Relaxed point defects in TiZnN2 (P21)

Each is one defect in a periodic cell, named by the atoms that it adds and removes. Nearby atoms may have rearranged, and its site needn't be the most stable one. Unless it was free, the lattice is the bulk crystal's, which may come from another functional.

One interstitial N atom (N65Ti32Zn32, charge +1), loosely relaxed in r2SCAN+rVV10:
129
Lattice="3.5526 0 -11.3477 6.4424 -10.4321 -0.0008 -6.4424 -10.4321 0.0008" pbc="T T T"
Zn 7.104 -10.229 -10.613
Ti 3.37 -10.435 -10.49
N 3.381 -8.493 -10.457
N 3.448 -18.911 -10.439
Ti 3.511 -15.677 -10.4
Zn 0.228 -15.579 -10.424
N 3.429 -13.696 -10.428
N 0.313 -13.572 -10.363
N 6.767 -13.54 -10.368
Ti -2.872 -10.46 -10.397
Zn 0.2 -10.329 -10.426
N 0.297 -8.315 -10.369
N 6.817 -8.268 -10.403
Ti 3.52 -5.265 -10.399
Zn 0.255 -5.151 -10.443
N 3.433 -3.295 -10.439
N 5.273 -10.6 -10.029
Ti 1.871 -18.263 -9.462
N 5.014 -16.118 -9.476
Ti 1.805 -13.068 -9.465
N -1.416 -10.962 -9.468
Ti 1.804 -7.85 -9.469
N 5.01 -5.765 -9.495
Ti 1.85 -2.659 -9.47
N 1.939 -16.302 -9.401
Zn -1.334 -12.97 -9.394
N 1.821 -11.102 -9.419
N 8.442 -11.119 -9.412
Zn 5.125 -7.77 -9.434
Zn -1.334 -7.72 -9.386
N 1.924 -5.881 -9.412
Zn 5.126 -13.36 -9.323
N 4.653 -11.191 -9.137
N 1.723 -18.95 -7.624
Ti 1.799 -15.672 -7.55
N 1.717 -13.718 -7.613
Ti 1.778 -10.474 -7.57
Ti 8.266 -10.469 -7.563
Zn -1.422 -10.352 -7.574
N 1.714 -8.514 -7.624
Ti 1.818 -5.263 -7.554
Zn 5.011 -5.15 -7.593
N 1.738 -3.304 -7.624
Zn 5.007 -15.657 -7.517
N -1.396 -13.584 -7.496
N 5.042 -8.413 -7.535
N -1.409 -8.346 -7.49
N 5.039 -13.641 -7.4
Zn 5.022 -10.364 -7.247
N 0.249 -16.337 -6.699
N 0.248 -11.101 -6.67
N 6.737 -11.148 -6.673
Ti 6.577 -7.833 -6.652
N 0.28 -5.906 -6.668
Zn 3.382 -18.252 -6.564
N 3.311 -16.218 -6.557
Ti 6.606 -13.088 -6.604
Ti 0.132 -13.042 -6.627
Zn 3.373 -13.037 -6.554
N -3.101 -10.986 -6.578
Ti 0.138 -7.841 -6.621
Zn 3.398 -7.814 -6.606
N 3.348 -5.786 -6.579
Zn 3.41 -2.592 -6.579
N 3.29 -11.006 -6.537
Zn 0.127 -15.633 -4.778
N 0.186 -13.599 -4.775
N 0.184 -8.379 -4.765
N 6.63 -8.378 -4.802
N 0.201 -3.174 -4.753
Ti 3.379 -15.654 -4.706
Ti -3.057 -10.441 -4.718
Zn 0.117 -10.413 -4.749
Ti 3.362 -10.444 -4.689
Zn 6.605 -10.409 -4.744
N -3.181 -8.505 -4.65
N 3.264 -8.505 -4.673
Zn 0.133 -5.21 -4.747
Ti 3.39 -5.233 -4.721
N 3.269 -3.294 -4.665
N 3.257 -13.717 -4.637
N -1.515 -16.188 -3.859
N -1.529 -10.979 -3.856
N 4.934 -10.976 -3.894
N -1.523 -5.754 -3.856
Ti 1.712 -18.286 -3.796
Ti 1.706 -13.071 -3.781
Zn -1.487 -12.981 -3.765
Zn 4.958 -12.977 -3.765
Ti 1.719 -7.863 -3.79
Zn -1.495 -7.751 -3.766
Zn 4.957 -7.754 -3.781
Ti 1.733 -2.644 -3.78
N 1.792 -16.333 -3.726
N -4.634 -11.119 -3.724
N 1.777 -11.111 -3.702
N 1.806 -5.909 -3.723
Zn -1.579 -15.576 -1.96
Zn -1.608 -10.354 -1.971
Zn 4.91 -10.355 -2.004
Zn -1.58 -5.141 -1.957
N 1.595 -18.926 -1.947
Ti 1.691 -15.688 -1.876
N 1.595 -13.716 -1.933
N -1.5 -13.572 -1.859
N 4.965 -13.565 -1.857
Ti -4.742 -10.468 -1.876
Ti 1.687 -10.477 -1.855
N 1.594 -8.511 -1.935
N -1.495 -8.346 -1.861
N 4.967 -8.347 -1.873
Ti 1.695 -5.251 -1.878
N 1.602 -3.281 -1.935
N 3.255 -10.959 -1.06
Ti 0.015 -18.29 -0.961
N 3.206 -16.162 -0.993
Ti -0.004 -13.101 -0.964
N -3.239 -10.947 -0.978
Ti 0.001 -7.852 -0.971
Zn 3.296 -7.71 -0.979
N 3.209 -5.715 -0.991
Ti 0.015 -2.649 -0.951
N 0.096 -16.318 -0.903
Zn -3.158 -12.963 -0.918
Zn 3.295 -12.969 -0.936
N 0.046 -11.133 -0.936
Zn -3.161 -7.743 -0.931
N 0.096 -5.888 -0.914
N 0.111 -0.675 -0.91

One interstitial N atom (N65Ti32Zn32, charge +3), loosely relaxed in r2SCAN+rVV10:
129
Lattice="3.5526 0 -11.3477 6.4424 -10.4321 -0.0008 -6.4424 -10.4321 0.0008" pbc="T T T"
Ti 8.927 -10.176 -11.06
Zn 0.6 -10.236 -10.613
N 3.36 -18.903 -10.489
Zn 0.298 -15.614 -10.45
Ti 3.549 -15.642 -10.378
N 3.452 -13.679 -10.429
N 0.347 -13.568 -10.381
Ti 3.527 -10.463 -10.374
N 3.451 -8.486 -10.406
Ti 3.517 -5.297 -10.401
Zn 0.246 -5.145 -10.407
N 3.441 -3.323 -10.443
N 6.779 -13.568 -10.343
Zn 6.448 -10.333 -10.28
N 6.845 -8.372 -10.345
N 0.311 -8.342 -10.348
N -2.174 -10.74 -9.941
N 5.025 -16.187 -9.476
Ti 1.847 -13.092 -9.459
N 8.266 -11.091 -9.468
N 5.043 -5.698 -9.474
Ti 1.846 -2.653 -9.468
Ti 1.861 -18.209 -9.41
N 1.957 -16.265 -9.392
Zn -1.303 -13.561 -9.364
Zn 5.128 -13.014 -9.363
N 1.935 -11.114 -9.416
N -1.256 -11.025 -9.357
N 4.929 -11.009 -9.378
Ti 1.845 -7.857 -9.441
Zn -1.352 -7.761 -9.398
Zn 5.137 -7.729 -9.372
N 1.943 -5.909 -9.393
N 1.765 -18.929 -7.599
Zn 5.045 -15.587 -7.568
N 1.745 -13.707 -7.603
Ti 1.819 -10.466 -7.555
Ti 8.269 -10.449 -7.588
N 1.751 -8.51 -7.6
N 1.753 -3.29 -7.622
Ti 1.844 -15.663 -7.522
N 5.075 -13.591 -7.463
Zn 5.025 -10.345 -7.51
N -1.373 -8.375 -7.501
N 5.085 -8.346 -7.479
Ti 1.836 -5.249 -7.544
Zn 5.032 -5.215 -7.503
N -1.386 -13.599 -7.436
Zn -1.367 -10.281 -7.138
N 0.303 -16.32 -6.652
N 6.748 -11.094 -6.707
N 0.29 -5.895 -6.673
Zn 3.427 -18.221 -6.556
N 3.373 -16.2 -6.554
Ti 0.169 -13.064 -6.59
Zn 3.431 -13.034 -6.561
Ti 6.615 -13.044 -6.626
N 0.314 -11.124 -6.616
N -3.098 -10.999 -6.572
N 3.334 -10.995 -6.586
Ti 0.175 -7.814 -6.612
Zn 3.433 -7.811 -6.556
Ti 6.62 -7.824 -6.598
Zn 3.398 -2.608 -6.55
N 3.349 -5.782 -6.541
Zn 6.644 -10.405 -4.803
N 0.237 -8.385 -4.764
N 0.244 -3.181 -4.777
N 0.227 -18.808 -4.74
Ti 3.427 -15.657 -4.695
Zn 0.166 -15.63 -4.725
N 0.231 -13.593 -4.739
Ti -3.049 -10.445 -4.69
Zn 0.199 -10.413 -4.664
Ti 3.394 -10.439 -4.75
Zn 0.172 -5.213 -4.745
Ti 3.422 -5.234 -4.683
N 3.287 -13.719 -4.647
N -3.138 -8.507 -4.645
N 3.321 -8.506 -4.634
N 3.298 -3.294 -4.633
N 4.969 -11.046 -4.018
N -1.496 -10.973 -3.858
Ti 1.765 -18.278 -3.767
N -1.48 -16.203 -3.818
Ti 1.764 -13.066 -3.755
Zn -1.454 -12.975 -3.757
Zn 5.004 -13.042 -3.784
Ti 1.764 -7.881 -3.761
N -1.476 -5.759 -3.835
Ti 1.748 -2.652 -3.77
N 1.842 -16.324 -3.696
N -4.626 -11.112 -3.702
Zn -1.445 -7.757 -3.747
Zn 5.004 -7.757 -3.726
N 1.836 -5.929 -3.705
N 1.874 -11.097 -3.644
Zn 4.881 -10.38 -2.252
Zn -1.541 -10.378 -1.967
N 1.644 -18.923 -1.911
Ti 1.76 -15.646 -1.859
Zn -1.545 -15.539 -1.938
N 1.681 -13.665 -1.893
N 4.993 -13.574 -1.86
Ti -4.752 -10.452 -1.876
N 1.666 -8.548 -1.903
Ti 1.724 -5.278 -1.865
Zn -1.541 -5.159 -1.934
N 1.619 -3.306 -1.924
N -1.434 -13.533 -1.84
Ti 1.846 -10.478 -1.792
N -1.453 -8.374 -1.837
N 5.036 -8.438 -1.763
Ti 0.092 -18.197 -0.954
N -3.235 -10.982 -1.002
N 3.254 -5.755 -0.992
N -3.191 -5.726 -0.96
Ti 0.035 -2.662 -0.957
N 0.024 -0.671 -1.008
N 0.14 -16.253 -0.898
Ti 0.064 -13.051 -0.943
Zn -3.132 -12.991 -0.938
Zn 3.373 -12.94 -0.88
N 0.202 -11.064 -0.889
Ti 0.05 -7.902 -0.943
Zn -3.11 -7.72 -0.925
Zn 3.337 -7.744 -0.919
N 0.133 -5.935 -0.899
N 3.464 -10.856 -0.836

One interstitial N atom (N65Ti32Zn32, charge -3), loosely relaxed in r2SCAN+rVV10:
129
Lattice="3.5526 0 -11.3477 6.4424 -10.4321 -0.0008 -6.4424 -10.4321 0.0008" pbc="T T T"
N 2.282 -11.854 -11.15
N 3.402 -8.421 -10.461
N 3.423 -18.949 -10.449
Ti 3.523 -15.779 -10.39
Zn 0.251 -15.561 -10.415
N 3.509 -13.916 -10.397
N 0.305 -13.583 -10.364
N 6.783 -13.591 -10.359
Ti -2.932 -10.488 -10.395
Ti 3.443 -10.454 -10.446
Zn 0.242 -10.371 -10.429
Zn 6.628 -10.399 -10.425
N 6.758 -8.372 -10.372
N 0.294 -8.345 -10.388
Ti 3.503 -5.344 -10.408
Zn 0.228 -5.172 -10.416
N 3.431 -3.357 -10.444
Ti 1.881 -12.918 -9.654
Ti 1.824 -18.327 -9.471
N 5.037 -16.233 -9.467
N -1.441 -10.968 -9.488
N 4.96 -11.017 -9.529
N 5.017 -5.764 -9.501
Ti 1.85 -2.686 -9.48
N 1.906 -16.381 -9.395
Zn -1.322 -12.989 -9.414
Zn 5.088 -13.013 -9.432
N 8.377 -11.139 -9.407
Ti 1.804 -7.959 -9.444
Zn -1.341 -7.792 -9.387
Zn 5.099 -7.774 -9.429
N 1.916 -5.951 -9.403
N 1.865 -10.731 -9.14
N 1.726 -18.967 -7.617
Ti 1.811 -15.603 -7.592
Zn 4.991 -15.573 -7.596
N 1.753 -13.667 -7.626
Ti 8.254 -10.489 -7.57
Zn -1.421 -10.365 -7.579
Zn 5.006 -10.393 -7.644
Ti 1.808 -5.291 -7.573
Zn 5.038 -5.123 -7.612
N 1.748 -3.33 -7.631
N -1.374 -13.566 -7.504
N 5.055 -13.581 -7.496
N -1.418 -8.363 -7.478
N 1.696 -8.353 -7.501
N 5.067 -8.372 -7.516
Ti 1.798 -10.325 -7.377
N 0.277 -16.3 -6.704
Ti 6.599 -13.074 -6.65
Ti 0.18 -13.002 -6.651
N 6.707 -11.134 -6.712
Ti 6.597 -7.806 -6.656
N 0.24 -5.831 -6.657
Zn 3.378 -18.209 -6.59
N 3.318 -16.172 -6.57
Zn 3.394 -12.995 -6.6
N 0.211 -11.077 -6.615
N -3.107 -10.986 -6.568
Ti 0.09 -7.759 -6.586
Zn 3.448 -7.766 -6.586
N 3.365 -5.74 -6.586
Zn 3.423 -2.587 -6.605
N 3.408 -10.966 -6.528
Zn 0.15 -15.581 -4.787
N 0.224 -13.56 -4.785
Zn 6.591 -10.416 -4.806
N 6.653 -8.368 -4.803
N 0.198 -3.147 -4.78
Ti 3.381 -15.615 -4.712
Ti -3.058 -10.435 -4.712
Zn 0.128 -10.393 -4.716
Ti 3.457 -10.411 -4.712
N -3.184 -8.488 -4.666
N 3.315 -8.465 -4.676
N 0.186 -8.348 -4.749
Zn 0.115 -5.168 -4.744
Ti 3.423 -5.188 -4.736
N 3.296 -3.26 -4.683
N 3.289 -13.692 -4.646
N -1.489 -16.173 -3.872
Ti 1.722 -18.252 -3.796
Zn -1.447 -12.956 -3.766
Ti 1.738 -13.031 -3.756
Zn 4.973 -12.962 -3.751
N -4.646 -11.147 -3.768
N 1.852 -11.08 -3.79
N -1.533 -10.951 -3.834
N 4.987 -10.963 -3.83
Ti 1.76 -7.79 -3.838
Zn -1.499 -7.744 -3.76
Zn 4.993 -7.736 -3.772
N 1.829 -5.839 -3.768
N -1.528 -5.742 -3.847
Ti 1.736 -2.669 -3.788
N 1.801 -16.297 -3.725
N 1.596 -18.925 -1.974
Zn -1.541 -15.559 -1.955
Ti 1.882 -10.332 -1.957
N 1.703 -8.344 -2.009
N 1.59 -3.326 -1.955
Ti 1.681 -15.612 -1.871
N 1.62 -13.662 -1.928
N -1.465 -13.584 -1.898
N 4.978 -13.583 -1.854
Ti -4.819 -10.468 -1.931
Zn -1.57 -10.36 -1.906
Zn 4.915 -10.366 -1.928
N -1.514 -8.326 -1.864
N 4.99 -8.345 -1.88
Ti 1.718 -5.297 -1.875
Zn -1.575 -5.16 -1.93
N 0.337 -10.723 -1.076
Ti 0.037 -18.302 -0.964
N 3.193 -16.149 -0.99
N 3.307 -10.954 -0.957
N -3.339 -10.903 -1.049
Ti 0.032 -7.943 -0.992
N 3.244 -5.725 -0.981
N 0.113 -16.362 -0.938
Zn 3.289 -12.957 -0.928
Zn -3.106 -12.928 -0.921
Zn -3.168 -7.727 -0.929
Zn 3.357 -7.724 -0.913
N 0.118 -5.938 -0.927
Ti 0.031 -2.691 -0.943
N 0.098 -0.717 -0.889
Ti -0.114 -12.916 -0.831

One interstitial N atom (N65Ti32Zn32, charge +2, atomic moments summing to 0.8 μB), loosely relaxed in r2SCAN+rVV10:
129
Lattice="3.5526 0 -11.3477 6.4424 -10.4321 -0.0008 -6.4424 -10.4321 0.0008" pbc="T T T"
Zn 7.137 -10.209 -10.669
Ti 3.324 -10.428 -10.51
N 3.397 -8.535 -10.46
Zn 0.278 -5.169 -10.458
N 3.448 -18.912 -10.435
Ti 3.497 -15.706 -10.41
Zn 0.223 -15.576 -10.423
N 3.416 -13.722 -10.442
N 0.312 -13.566 -10.362
N 6.771 -13.548 -10.378
Ti -2.866 -10.46 -10.391
Zn 0.199 -10.318 -10.429
N 0.31 -8.31 -10.361
N 6.803 -8.288 -10.405
Ti 3.52 -5.254 -10.4
N 3.436 -3.287 -10.439
N 5.3 -10.668 -9.954
Ti 1.867 -18.268 -9.465
N 5.016 -16.101 -9.485
Ti 1.81 -13.087 -9.473
N -1.403 -10.96 -9.465
Ti 1.816 -7.848 -9.463
N 5.008 -5.765 -9.494
Ti 1.847 -2.65 -9.479
N 1.928 -16.31 -9.398
Zn -1.337 -12.969 -9.388
N 1.875 -11.094 -9.428
N 8.423 -11.105 -9.422
Zn 5.143 -7.755 -9.416
Zn -1.332 -7.713 -9.386
N 1.932 -5.887 -9.413
Zn 5.117 -13.519 -9.35
N 4.761 -11.263 -9.086
N 1.722 -18.94 -7.625
N 1.717 -13.71 -7.62
Ti 1.776 -10.46 -7.554
Ti 8.263 -10.46 -7.566
Zn -1.425 -10.346 -7.573
N 1.718 -8.512 -7.624
Ti 1.819 -5.251 -7.556
Zn 5.01 -5.148 -7.589
N 1.733 -3.292 -7.632
Ti 1.8 -15.668 -7.546
Zn 5.004 -15.674 -7.509
N -1.399 -13.582 -7.494
N 5.04 -8.398 -7.53
N -1.41 -8.338 -7.493
N 5.029 -13.643 -7.417
Zn 5.014 -10.313 -7.152
N 0.25 -16.331 -6.695
N 0.249 -11.097 -6.675
N 6.727 -11.141 -6.68
N 0.284 -5.902 -6.673
Zn 3.381 -18.25 -6.559
N 3.309 -16.217 -6.556
Ti 6.596 -13.084 -6.615
Ti 0.128 -13.045 -6.626
Zn 3.372 -13.042 -6.554
N -3.106 -10.982 -6.583
Ti 0.134 -7.836 -6.621
Zn 3.398 -7.799 -6.599
Ti 6.581 -7.824 -6.643
N 3.345 -5.777 -6.579
Zn 3.404 -2.59 -6.581
N 3.285 -11.006 -6.536
Zn 0.126 -15.636 -4.767
N 0.184 -13.602 -4.777
Zn 0.106 -10.405 -4.752
N 0.18 -8.375 -4.768
N 6.628 -8.379 -4.8
N 0.195 -3.171 -4.767
Ti 3.379 -15.653 -4.703
Ti -3.06 -10.442 -4.719
Ti 3.353 -10.443 -4.679
Zn 6.609 -10.409 -4.739
N -3.179 -8.507 -4.65
N 3.262 -8.506 -4.674
Zn 0.134 -5.208 -4.748
Ti 3.389 -5.225 -4.718
N 3.266 -3.287 -4.666
N 3.257 -13.715 -4.64
N -1.518 -16.186 -3.856
N -1.531 -10.98 -3.853
N 4.93 -10.974 -3.897
N -1.521 -5.753 -3.856
Ti 1.714 -18.293 -3.795
Ti 1.704 -13.082 -3.783
Zn -1.488 -12.981 -3.768
Zn 4.958 -12.978 -3.765
Ti 1.717 -7.858 -3.796
Zn 4.953 -7.751 -3.778
Zn -1.498 -7.747 -3.765
Ti 1.726 -2.647 -3.786
N 1.793 -16.34 -3.728
N -4.636 -11.121 -3.724
N 1.765 -11.116 -3.707
N 1.805 -5.906 -3.723
Zn -1.58 -15.572 -1.962
Zn -1.62 -10.352 -1.979
Zn 4.909 -10.353 -2.009
Zn -1.58 -5.136 -1.959
N 1.595 -18.926 -1.942
Ti 1.695 -15.69 -1.883
N 1.586 -13.715 -1.931
N -1.502 -13.562 -1.857
N 4.964 -13.559 -1.857
Ti -4.739 -10.466 -1.878
Ti 1.686 -10.466 -1.879
N 1.595 -8.506 -1.94
N -1.485 -8.349 -1.857
N 4.958 -8.347 -1.87
Ti 1.695 -5.24 -1.881
N 1.596 -3.272 -1.934
N 3.24 -10.963 -1.07
Ti 0.008 -18.293 -0.962
N 3.209 -16.169 -1.003
Ti -0.009 -13.103 -0.963
N -3.235 -10.943 -0.969
Ti 0.008 -7.844 -0.976
Zn 3.293 -7.693 -0.982
N 3.208 -5.703 -0.989
Ti 0.009 -2.636 -0.951
N 0.096 -16.322 -0.914
Zn -3.166 -12.961 -0.92
Zn 3.29 -12.975 -0.94
N 0.058 -11.114 -0.907
Zn -3.158 -7.746 -0.934
N 0.096 -5.885 -0.911
N 0.111 -0.659 -0.907

One interstitial N atom (N65Ti32Zn32, charge -2, atomic moments summing to 0.8 μB), loosely relaxed in r2SCAN+rVV10:
129
Lattice="3.5526 0 -11.3477 6.4424 -10.4321 -0.0008 -6.4424 -10.4321 0.0008" pbc="T T T"
N 2.246 -11.945 -11.179
Ti 3.421 -10.473 -10.457
N 3.394 -8.458 -10.459
N 3.423 -18.937 -10.446
Ti 3.517 -15.744 -10.398
Zn 0.228 -15.596 -10.414
N 3.488 -13.855 -10.413
N 6.766 -13.57 -10.364
Ti -2.935 -10.475 -10.394
Zn 6.622 -10.382 -10.431
Zn 0.236 -10.35 -10.371
N 6.752 -8.358 -10.369
N 0.295 -8.333 -10.375
Ti 3.501 -5.303 -10.402
Zn 0.224 -5.149 -10.42
N 3.421 -3.322 -10.441
N 0.256 -13.604 -10.348
Ti 1.808 -12.979 -9.605
Ti 1.821 -18.314 -9.474
N 5.024 -16.201 -9.476
N -1.454 -10.958 -9.474
N 4.94 -10.989 -9.539
Ti 1.808 -7.914 -9.451
N 4.999 -5.762 -9.489
Ti 1.833 -2.663 -9.481
N 1.908 -16.359 -9.407
Zn -1.359 -12.976 -9.39
Zn 5.081 -12.986 -9.429
N 8.366 -11.118 -9.413
Zn -1.346 -7.761 -9.387
Zn 5.087 -7.776 -9.423
N 1.916 -5.923 -9.411
N 1.853 -10.846 -9.155
N 1.726 -18.953 -7.621
Ti 1.81 -15.623 -7.583
Zn 4.992 -15.561 -7.595
N 1.745 -13.685 -7.622
Ti 8.252 -10.476 -7.57
Zn -1.425 -10.356 -7.567
Zn 5 -10.382 -7.642
Ti 1.804 -5.271 -7.571
Zn 5.033 -5.13 -7.597
N 1.738 -3.311 -7.632
N -1.38 -13.57 -7.49
N 5.051 -13.567 -7.501
N -1.414 -8.354 -7.483
N 1.697 -8.378 -7.536
N 5.059 -8.367 -7.511
Ti 1.793 -10.348 -7.397
N 0.274 -16.307 -6.698
N 6.703 -11.117 -6.71
Ti 6.593 -7.812 -6.65
N 0.241 -5.83 -6.666
Zn 3.381 -18.209 -6.591
N 3.324 -16.175 -6.571
Ti 6.592 -13.055 -6.648
Ti 0.173 -13.009 -6.643
Zn 3.39 -12.996 -6.6
N 0.215 -11.082 -6.619
N -3.111 -10.982 -6.567
Ti 0.099 -7.761 -6.6
Zn 3.431 -7.77 -6.59
N 3.351 -5.742 -6.585
Zn 3.412 -2.583 -6.605
N 3.397 -10.968 -6.537
Zn 0.159 -15.596 -4.779
N 0.23 -13.571 -4.783
Zn 6.602 -10.413 -4.792
N 6.659 -8.369 -4.794
N 0.193 -8.346 -4.76
Zn 0.123 -5.161 -4.751
N 0.204 -3.137 -4.778
Ti 3.388 -15.623 -4.712
N 3.294 -13.698 -4.651
Ti -3.052 -10.431 -4.713
Zn 0.145 -10.388 -4.726
Ti 3.456 -10.408 -4.717
N -3.174 -8.488 -4.667
N 3.308 -8.463 -4.675
Ti 3.415 -5.191 -4.736
N 3.285 -3.26 -4.685
N -1.492 -16.177 -3.88
N -1.518 -10.956 -3.852
Ti 1.732 -18.269 -3.787
Zn -1.452 -12.961 -3.802
Ti 1.748 -13.036 -3.767
Zn 4.975 -12.958 -3.756
N 1.859 -11.083 -3.786
N 4.986 -10.959 -3.837
Ti 1.755 -7.795 -3.83
Zn -1.49 -7.737 -3.767
Zn 4.992 -7.742 -3.775
N 1.824 -5.843 -3.758
N -1.517 -5.737 -3.848
Ti 1.738 -2.658 -3.784
N 1.81 -16.314 -3.721
N -4.628 -11.132 -3.731
N 1.62 -18.943 -1.952
Zn -1.552 -15.6 -1.966
Ti 1.871 -10.353 -1.952
N 1.685 -8.368 -1.997
Ti 1.697 -15.628 -1.873
N 1.629 -13.674 -1.938
N -1.473 -13.61 -1.939
N 4.987 -13.569 -1.854
Ti -4.735 -10.475 -1.884
Zn 4.931 -10.363 -1.936
Zn -1.517 -10.346 -1.948
N -1.49 -8.325 -1.869
N 4.997 -8.339 -1.876
Ti 1.715 -5.287 -1.874
Zn -1.569 -5.147 -1.936
N 1.609 -3.312 -1.94
N 0.325 -10.824 -1.077
Ti 0.045 -18.302 -0.96
N 3.208 -16.151 -0.987
N -3.231 -10.92 -0.984
N 3.312 -10.943 -0.964
Ti 0.039 -7.914 -0.98
N 3.237 -5.732 -0.982
N 0.115 -16.35 -0.935
Zn -3.105 -12.974 -0.917
Ti -0.098 -12.978 -0.916
Zn 3.295 -12.948 -0.931
Zn -3.139 -7.727 -0.922
Zn 3.349 -7.739 -0.918
N 0.115 -5.921 -0.913
Ti 0.036 -2.671 -0.943
N 0.139 -0.694 -0.895

One interstitial Zn atom (N64Ti32Zn33, charge +2), relaxed in r2SCAN+rVV10:
129
Lattice="3.5526 0 -11.3477 6.4424 -10.4321 -0.0008 -6.4424 -10.4321 0.0008" pbc="T T T"
Zn 0.37 -10.506 -10.591
N 3.429 -18.947 -10.443
Zn 0.254 -15.598 -10.428
Ti 3.491 -15.627 -10.415
N 3.435 -13.669 -10.448
N 0.367 -13.572 -10.387
N 6.774 -13.526 -10.361
Ti -2.923 -10.465 -10.386
Ti 3.547 -10.474 -10.386
Zn 6.682 -10.339 -10.424
N 3.417 -8.496 -10.407
N 6.757 -8.328 -10.353
Ti 3.504 -5.276 -10.382
Zn 0.266 -5.091 -10.423
N 3.42 -3.296 -10.429
N 0.254 -8.427 -10.264
Zn -1.465 -7.497 -9.552
Ti 1.825 -18.298 -9.465
N 5.011 -16.012 -9.495
Zn -1.314 -13.132 -9.49
Ti 1.857 -13.084 -9.464
N -1.378 -11.01 -9.478
N 5.032 -10.947 -9.476
N 5.016 -5.708 -9.478
Ti 1.832 -2.627 -9.47
N 1.944 -16.328 -9.418
Zn 5.121 -12.96 -9.383
N 1.953 -11.104 -9.393
N 8.394 -11.08 -9.409
Ti 1.832 -7.884 -9.443
Zn 5.11 -7.733 -9.384
N 1.913 -5.932 -9.397
Zn -0.552 -9.5 -8.531
N 1.718 -18.932 -7.608
Ti 1.842 -15.71 -7.557
N 1.779 -13.752 -7.62
Zn 5.029 -10.342 -7.579
N 1.687 -8.538 -7.593
Ti 1.816 -5.239 -7.559
Zn 5.013 -5.146 -7.57
N 1.711 -3.294 -7.633
Zn 5.017 -15.573 -7.541
N 5.055 -13.571 -7.486
N -1.403 -13.499 -7.461
Zn -1.591 -11.383 -7.469
Ti 1.888 -10.507 -7.521
Ti 8.216 -10.458 -7.548
N 5.035 -8.34 -7.483
N -1.37 -8.116 -7.53
N 0.264 -16.286 -6.684
N 0.296 -11.16 -6.701
N 6.683 -11.103 -6.683
Zn 3.391 -18.279 -6.57
Ti 0.23 -13.126 -6.595
Ti 6.577 -13.046 -6.617
Ti 6.576 -7.805 -6.623
Ti 0.165 -7.732 -6.563
N 0.295 -5.82 -6.63
N 3.346 -5.748 -6.565
N 3.349 -16.219 -6.547
Zn 3.434 -13.041 -6.546
N -3.216 -11.072 -6.503
N 3.387 -11.003 -6.537
Zn 3.407 -7.79 -6.549
Zn 3.281 -2.771 -6.482
N 0.216 -13.612 -4.756
Zn 0.139 -10.405 -4.773
Zn 6.566 -10.415 -4.756
N 6.639 -8.376 -4.778
N 0.19 -3.156 -4.755
Zn 0.141 -15.655 -4.738
Ti 3.396 -15.668 -4.69
Ti -3.063 -10.444 -4.687
Ti 3.404 -10.437 -4.681
N -3.171 -8.506 -4.651
N 0.172 -8.374 -4.75
Ti 3.387 -5.262 -4.679
Zn 0.133 -5.182 -4.694
N 3.28 -13.724 -4.639
N 3.262 -8.497 -4.65
N 3.272 -3.329 -4.586
N -1.504 -10.988 -3.881
Ti 1.722 -18.301 -3.775
N -1.507 -16.208 -3.842
Ti 1.745 -13.078 -3.761
Zn -1.469 -12.984 -3.763
N 4.935 -10.968 -3.818
Ti 1.713 -7.875 -3.759
Zn 4.962 -7.775 -3.761
N -1.517 -5.762 -3.816
Ti 1.709 -2.655 -3.756
N 1.807 -16.347 -3.705
Zn 4.959 -12.972 -3.742
N -4.658 -11.124 -3.717
N 1.805 -11.117 -3.722
Zn -1.498 -7.761 -3.723
N 1.796 -5.928 -3.696
Zn -1.547 -10.373 -1.981
N 1.6 -18.949 -1.92
Ti 1.711 -15.701 -1.855
Zn -1.57 -15.59 -1.948
N 1.624 -13.726 -1.919
N -1.453 -13.582 -1.866
Ti -4.767 -10.485 -1.884
Ti 1.704 -10.472 -1.867
Zn 4.863 -10.361 -1.921
N 1.594 -8.504 -1.912
N 4.954 -8.352 -1.852
Ti 1.692 -5.276 -1.853
Zn -1.59 -5.167 -1.911
N 1.585 -3.301 -1.916
N 4.953 -13.583 -1.842
N -1.504 -8.367 -1.816
N -3.219 -11.01 -1.082
Ti 0.006 -18.294 -0.963
Ti 0.029 -13.067 -0.966
Zn -3.131 -13.024 -0.968
N 3.212 -10.945 -0.969
N 3.217 -5.74 -0.981
N 0.103 -16.323 -0.896
Zn 3.3 -12.949 -0.922
N 0.106 -11.096 -0.902
Ti 0.003 -7.88 -0.93
Zn -3.167 -7.783 -0.884
Zn 3.291 -7.75 -0.92
N 0.096 -5.912 -0.879
N -3.237 -5.776 -0.94
Ti 0 -2.662 -0.945
N 0.097 -0.68 -0.867
